Relaxed structures from a DFT study of SiCl4 adsorbed on Si-terminated PtSi(011) (axes b < a < c) precovered with 15.8 Si per nm²

They can include metastable forms and reference structures, such as a clean host or a free molecule. Learned potentials proposed many of the starting structures, and made any amorphous part.

A slab (Cl4Pt48Si74), relaxed in rev-vdW-DF2 with the first 48 atoms held:
126
Lattice="13.2958 0 0 -5.9615 11.8844 0 0 0 30" pbc="T T F"
Si 6.135 1.099 6
Si 12.101 1.52 6
Si 1.321 4.07 6
Si 7.286 4.491 6
Si -3.494 7.041 6
Si 2.472 7.462 6
Si 4.988 10.012 6
Si -2.342 10.433 6
Pt 3.877 0.831 6.859
Pt 8.06 2.352 6.859
Pt -0.938 3.802 6.859
Pt 3.245 5.323 6.859
Pt 7.544 6.773 6.859
Pt -1.569 8.294 6.859
Pt 2.729 9.744 6.859
Pt 6.912 11.265 6.859
Pt 10.164 0.376 7.21
Pt 1.167 1.826 7.21
Pt 5.35 3.347 7.21
Pt 9.648 4.797 7.21
Pt 0.535 6.318 7.21
Pt 4.834 7.768 7.21
Pt -4.279 9.289 7.21
Pt 0.019 10.739 7.21
Si 7.906 0.108 8.069
Si 10.422 2.658 8.069
Si 3.091 3.079 8.069
Si 5.607 5.629 8.069
Si -1.723 6.051 8.069
Si 0.793 8.601 8.069
Si 6.758 9.022 8.069
Si -4.021 11.572 8.069
Si 4.608 0.151 9.099
Si 7.124 2.701 9.099
Si -0.206 3.122 9.099
Si 2.31 5.672 9.099
Si 8.275 6.093 9.099
Si -2.505 8.643 9.099
Si 3.461 9.065 9.099
Si 5.977 11.615 9.099
Pt 0.567 0.984 9.958
Pt 4.866 2.433 9.958
Pt 9.049 3.955 9.958
Pt 0.051 5.405 9.958
Pt 4.234 6.926 9.958
Pt 8.533 8.376 9.958
Pt -0.58 9.897 9.958
Pt 3.719 11.347 9.958
Pt 6.953 0.449 10.281
Pt 11.158 1.958 10.277
Pt 2.11 3.392 10.281
Pt 6.35 4.928 10.303
Pt -2.693 6.37 10.293
Pt 1.511 7.903 10.317
Pt -3.316 10.868 10.299
Pt 5.829 9.364 10.378
Si 2.901 1.282 11.106
Si 8.896 1.698 11.115
Si -1.914 4.25 11.114
Si 4.075 4.644 11.054
Si -0.755 7.641 11.125
Si 1.767 10.205 11.114
Si 6.581 7.212 11.158
Si 7.732 10.632 11.259
Si -0.368 1.255 12.221
Si 0.741 4.672 12.207
Si 3.297 7.18 12.216
Si 9.265 7.604 12.198
Si -1.552 10.237 12.187
Si 4.434 10.532 12.208
Si 5.607 1.799 12.268
Si 8.058 4.277 12.268
Pt 10.63 0.916 12.953
Pt -3.885 9.858 13.027
Pt 0.432 11.509 13.026
Pt 1.547 2.569 13.075
Pt 10.075 5.519 13.131
Pt 0.981 6.904 13.072
Pt 5.224 8.43 13.19
Pt 3.586 0.471 13.259
Pt -1.176 3.438 13.294
Pt 3.155 4.936 13.26
Pt -1.678 8.033 13.336
Pt 2.488 9.346 13.275
Pt 8.053 2.014 13.357
Pt 7.331 6.427 13.375
Pt 6.764 10.976 13.65
Pt 5.986 3.802 13.738
Si 3.814 2.749 14.173
Si 9.908 3.269 14.238
Si -0.956 5.778 14.179
Si 4.99 6.117 14.23
Si 7.59 8.731 14.236
Si 0.209 9.333 14.175
Si 2.728 11.657 14.174
Si 1.329 0.47 14.391
Si 5.604 0.013 15.322
Si 11.205 0.273 15.381
Si -3.381 9.454 15.503
Si 1.047 2.738 15.619
Si 1.138 6.472 15.569
Si 4.412 8.423 15.58
Si 11.992 2.477 15.683
Si 10.177 5.523 15.698
Si 2.721 4.781 15.791
Si 8.08 6.582 15.802
Si 2.065 8.693 15.802
Si -2.689 11.654 15.763
Si 6.088 2.448 15.851
Si -1.446 8.276 15.942
Si 8.377 1.9 16.009
Si 6.394 4.972 16.041
Si 6.134 10.015 16.033
Si 3.159 11.574 16.502
Si 3.773 2.743 16.579
Si 4.495 6.284 16.649
Si 0.198 9.918 16.635
Si -0.978 6.091 16.743
Si 10.079 3.411 16.769
Si 8.046 8.742 16.764
Si 2.085 1.214 17.24
Cl 5.971 1.062 19.288
Cl 7.559 3.982 19.498
Cl 4.282 3.847 20.03
Si 6.044 2.853 20.267
Cl 6.38 2.521 22.244

A slab (Cl4Pt48Si74), relaxed in rev-vdW-DF2 with the first 48 atoms held:
126
Lattice="13.2958 0 0 -5.9615 11.8844 0 0 0 30" pbc="T T F"
Si 6.135 1.099 6
Si 12.101 1.52 6
Si 1.321 4.07 6
Si 7.286 4.491 6
Si -3.494 7.041 6
Si 2.472 7.462 6
Si 4.988 10.012 6
Si -2.342 10.433 6
Pt 3.877 0.831 6.859
Pt 8.06 2.352 6.859
Pt -0.938 3.802 6.859
Pt 3.245 5.323 6.859
Pt 7.544 6.773 6.859
Pt -1.569 8.294 6.859
Pt 2.729 9.744 6.859
Pt 6.912 11.265 6.859
Pt 10.164 0.376 7.21
Pt 1.167 1.826 7.21
Pt 5.35 3.347 7.21
Pt 9.648 4.797 7.21
Pt 0.535 6.318 7.21
Pt 4.834 7.768 7.21
Pt -4.279 9.289 7.21
Pt 0.019 10.739 7.21
Si 7.906 0.108 8.069
Si 10.422 2.658 8.069
Si 3.091 3.079 8.069
Si 5.607 5.629 8.069
Si -1.723 6.051 8.069
Si 0.793 8.601 8.069
Si 6.758 9.022 8.069
Si -4.021 11.572 8.069
Si 4.608 0.151 9.099
Si 7.124 2.701 9.099
Si -0.206 3.122 9.099
Si 2.31 5.672 9.099
Si 8.275 6.093 9.099
Si -2.505 8.643 9.099
Si 3.461 9.065 9.099
Si 5.977 11.615 9.099
Pt 0.567 0.984 9.958
Pt 4.866 2.433 9.958
Pt 9.049 3.955 9.958
Pt 0.051 5.405 9.958
Pt 4.234 6.926 9.958
Pt 8.533 8.376 9.958
Pt -0.58 9.897 9.958
Pt 3.719 11.347 9.958
Pt 6.953 0.449 10.281
Pt 11.158 1.958 10.277
Pt 2.11 3.392 10.281
Pt 6.349 4.928 10.303
Pt -2.693 6.37 10.293
Pt 1.511 7.903 10.317
Pt -3.316 10.868 10.299
Pt 5.829 9.364 10.378
Si 2.901 1.282 11.106
Si 8.896 1.698 11.115
Si -1.914 4.25 11.114
Si 4.075 4.644 11.054
Si -0.755 7.641 11.125
Si 1.767 10.205 11.114
Si 6.581 7.212 11.158
Si 7.732 10.632 11.259
Si -0.368 1.255 12.221
Si 0.741 4.672 12.207
Si 3.297 7.18 12.216
Si 9.265 7.604 12.198
Si -1.552 10.236 12.187
Si 4.434 10.532 12.208
Si 5.607 1.799 12.268
Si 8.058 4.276 12.268
Pt 10.63 0.916 12.953
Pt -3.885 9.858 13.027
Pt 0.432 11.509 13.025
Pt 1.547 2.569 13.075
Pt 10.075 5.519 13.13
Pt 0.981 6.904 13.072
Pt 5.224 8.431 13.19
Pt 3.586 0.471 13.259
Pt -1.176 3.438 13.295
Pt 3.155 4.936 13.26
Pt -1.678 8.032 13.335
Pt 2.488 9.346 13.275
Pt 8.053 2.014 13.357
Pt 7.331 6.427 13.375
Pt 5.985 3.802 13.737
Pt 6.764 10.977 13.65
Si 3.814 2.749 14.173
Si 9.908 3.269 14.238
Si -0.956 5.778 14.179
Si 4.99 6.117 14.231
Si 7.59 8.731 14.237
Si 0.209 9.332 14.175
Si 2.728 11.657 14.174
Si 1.329 0.47 14.391
Si 5.603 0.013 15.321
Si 11.204 0.273 15.381
Si -3.382 9.454 15.503
Si 1.047 2.738 15.618
Si 1.138 6.472 15.569
Si 4.411 8.423 15.58
Si 11.991 2.478 15.684
Si 10.176 5.523 15.698
Si 2.72 4.781 15.791
Si 8.079 6.582 15.802
Si 2.065 8.693 15.802
Si -2.689 11.655 15.763
Si 6.087 2.448 15.85
Si -1.447 8.276 15.941
Si 8.376 1.9 16.009
Si 6.394 4.972 16.041
Si 6.134 10.015 16.033
Si 3.158 11.574 16.503
Si 3.772 2.742 16.578
Si 4.495 6.285 16.649
Si 0.198 9.917 16.634
Si -0.978 6.091 16.743
Si 10.078 3.411 16.769
Si 8.046 8.743 16.764
Si 2.083 1.213 17.24
Cl 5.951 1.026 19.275
Cl 7.542 3.943 19.503
Cl 4.266 3.806 20.045
Si 6.029 2.809 20.267
Cl 6.371 2.46 22.241
